Relaxed surfaces of TiNiCo2 (P4/mmm)

Miller indices refer to the conventional cell with roughly a = 3.6 Å, c = 3.6 Å. A slab's termination, or an adsorbate's site, needn't be the most stable one. Unless it was free, the lattice is the bulk crystal's, which may come from another functional.

A (111) slab (10 Co, 5 Ni and 5 Ti atoms, net moment 10.5 μB), relaxed in r2SCAN:
20
Lattice="5.1139 0 0 2.6649 4.3646 0 0 0 22.9853" pbc="T T F"
Ni 3.835 2.152 7.363
Co 6.372 2.163 7.411
Co 5.167 4.311 7.411
Ti 7.693 4.316 7.36
Ti 2.646 1.485 9.371
Co 5.201 1.473 9.408
Co 3.967 3.671 9.408
Ni 6.552 3.676 9.438
Ni 1.44 0.808 11.493
Co 3.997 0.808 11.493
Co 2.773 2.991 11.493
Ti 5.33 2.991 11.493
Ni 4.108 2.305 13.548
Ti 0.235 0.132 13.614
Co 2.794 0.143 13.578
Co 1.578 2.31 13.578
Ti 2.967 1.665 15.625
Co 5.493 1.67 15.574
Co 4.288 3.818 15.574
Ni 6.825 3.829 15.623

A (111) slab with H added as an adsorbate (30 Co, 1 H, 15 Ni and 15 Ti atoms, net moment 31.8 μB), relaxed in r2SCAN with the first 36 atoms held:
61
Lattice="0.2159 8.7292 0 -7.5628 4.3646 0 0 0 22.9853" pbc="T T F"
Ni -1.279 2.152 6.113
Ti -2.535 4.316 6.11
Ni -3.728 6.516 6.113
Ti -4.984 8.681 6.11
Ti 0.13 8.681 6.11
Ni -6.177 10.881 6.113
Co -5.061 4.311 6.161
Co 0.053 4.311 6.161
Co -6.305 6.528 6.161
Co -1.191 6.528 6.161
Co -2.396 8.675 6.161
Co -3.64 10.893 6.161
Ti -2.468 1.485 8.121
Ti -4.917 5.849 8.121
Ti -7.366 10.214 8.121
Co -6.26 3.671 8.158
Ni -3.676 3.676 8.188
Co -1.146 3.671 8.158
Co -7.476 5.838 8.158
Co -2.362 5.838 8.158
Ni -6.125 8.041 8.188
Co -3.595 8.036 8.158
Ni -1.011 8.041 8.188
Co -4.811 10.202 8.158
Co -1.117 0.808 10.243
Ti -4.898 2.991 10.243
Co -2.341 2.991 10.243
Ni -6.122 5.173 10.243
Co -3.565 5.173 10.243
Ni -1.009 5.173 10.243
Ti -7.347 7.355 10.243
Co -4.79 7.355 10.243
Ti -2.233 7.355 10.243
Co -6.014 9.537 10.243
Ni -3.457 9.537 10.243
Co -7.239 11.72 10.243
Co -3.535 2.304 12.327
Ni -1.003 2.306 12.299
Co -4.767 4.507 12.319
Co -5.988 6.667 12.338
Ni -3.456 6.668 12.296
Co -0.871 6.676 12.319
Co -7.226 8.873 12.338
Co -2.108 8.876 12.327
Ni -5.906 11.034 12.296
Ti -7.334 4.498 12.36
Ti -2.216 4.491 12.36
Ti -4.67 8.857 12.36
Co -5.937 3.826 14.31
Co -2.061 6.033 14.31
Co -3.266 8.187 14.319
Co -4.511 10.405 14.319
Ti -2.138 1.67 14.376
Ni -3.419 3.834 14.363
Co -0.816 3.838 14.384
Co -7.161 6.032 14.384
Ti -4.59 6.037 14.376
Ni -5.839 8.201 14.37
Ni -0.742 8.178 14.363
Ti -7.035 10.395 14.376
H -0.647 2.506 15.457

A (111) slab with H added as an adsorbate (30 Co, 1 H, 15 Ni and 15 Ti atoms, net moment 30.7 μB), relaxed in r2SCAN with the first 36 atoms held:
61
Lattice="0.2159 8.7292 0 -7.5628 4.3646 0 0 0 22.9853" pbc="T T F"
Ni -1.279 2.152 6.113
Ti -2.535 4.316 6.11
Ni -3.728 6.516 6.113
Ti -4.984 8.681 6.11
Ti 0.13 8.681 6.11
Ni -6.177 10.881 6.113
Co -5.061 4.311 6.161
Co 0.053 4.311 6.161
Co -6.305 6.528 6.161
Co -1.191 6.528 6.161
Co -2.396 8.675 6.161
Co -3.64 10.893 6.161
Ti -2.468 1.485 8.121
Ti -4.917 5.849 8.121
Ti -7.366 10.214 8.121
Co -6.26 3.671 8.158
Ni -3.676 3.676 8.188
Co -1.146 3.671 8.158
Co -7.476 5.838 8.158
Co -2.362 5.838 8.158
Ni -6.125 8.041 8.188
Co -3.595 8.036 8.158
Ni -1.011 8.041 8.188
Co -4.811 10.202 8.158
Co -1.117 0.808 10.243
Ti -4.898 2.991 10.243
Co -2.341 2.991 10.243
Ni -6.122 5.173 10.243
Co -3.565 5.173 10.243
Ni -1.009 5.173 10.243
Ti -7.347 7.355 10.243
Co -4.79 7.355 10.243
Ti -2.233 7.355 10.243
Co -6.014 9.537 10.243
Ni -3.457 9.537 10.243
Co -7.239 11.72 10.243
Co -3.54 2.307 12.324
Ni -1.013 2.303 12.295
Co -4.777 4.503 12.325
Co -5.991 6.67 12.332
Ni -3.46 6.671 12.305
Co -0.876 6.671 12.321
Co -7.213 8.868 12.338
Co -2.122 8.873 12.337
Ni -5.91 11.034 12.293
Ti -7.343 4.492 12.355
Ti -2.221 4.492 12.352
Ti -4.668 8.861 12.352
Co -5.961 3.815 14.316
Co -0.832 3.818 14.316
Co -7.202 6.018 14.315
Co -2.071 6.019 14.313
Co -3.29 8.172 14.342
Co -4.532 10.417 14.304
Ti -2.156 1.661 14.371
Ni -3.411 3.824 14.365
Ti -4.609 5.998 14.364
Ni -5.869 8.194 14.398
Ni -0.771 8.188 14.363
Ti -7.069 10.403 14.367
H -4.593 7.807 15.36

A (111) slab with N added as an adsorbate (30 Co, 1 N, 15 Ni and 15 Ti atoms, net moment 32.1 μB), relaxed in r2SCAN with the first 36 atoms held:
61
Lattice="0.2159 8.7292 0 -7.5628 4.3646 0 0 0 22.9853" pbc="T T F"
Ni -1.279 2.152 6.113
Ti -2.535 4.316 6.11
Ni -3.728 6.516 6.113
Ti -4.984 8.681 6.11
Ti 0.13 8.681 6.11
Ni -6.177 10.881 6.113
Co -5.061 4.311 6.161
Co 0.053 4.311 6.161
Co -6.305 6.528 6.161
Co -1.191 6.528 6.161
Co -2.396 8.675 6.161
Co -3.64 10.893 6.161
Ti -2.468 1.485 8.121
Ti -4.917 5.849 8.121
Ti -7.366 10.214 8.121
Co -6.26 3.671 8.158
Ni -3.676 3.676 8.188
Co -1.146 3.671 8.158
Co -7.476 5.838 8.158
Co -2.362 5.838 8.158
Ni -6.125 8.041 8.188
Co -3.595 8.036 8.158
Ni -1.011 8.041 8.188
Co -4.811 10.202 8.158
Co -1.117 0.808 10.243
Ti -4.898 2.991 10.243
Co -2.341 2.991 10.243
Ni -6.122 5.173 10.243
Co -3.565 5.173 10.243
Ni -1.009 5.173 10.243
Ti -7.347 7.355 10.243
Co -4.79 7.355 10.243
Ti -2.233 7.355 10.243
Co -6.014 9.537 10.243
Ni -3.457 9.537 10.243
Co -7.239 11.72 10.243
Co -3.539 2.303 12.338
Ni -1.014 2.3 12.309
Co -4.772 4.504 12.318
Co -5.989 6.668 12.321
Ni -3.466 6.679 12.309
Co -0.875 6.674 12.318
Co -7.225 8.872 12.321
Ti -4.67 8.857 12.335
Co -2.111 8.872 12.338
Ni -5.902 11.019 12.309
Ti -7.328 4.491 12.35
Ti -2.218 4.499 12.35
Co -5.956 3.825 14.307
Ni -3.403 3.835 14.344
Co -0.816 3.83 14.324
Co -7.168 6.036 14.324
Co -2.072 6.017 14.307
Ni -5.884 8.176 14.334
Ni -0.733 8.191 14.344
Ti -4.599 6.007 14.38
Co -3.254 8.121 14.37
Ti -7.065 10.403 14.38
Co -4.56 10.448 14.37
Ti -2.14 1.668 14.524
N -3.406 9.565 15.398
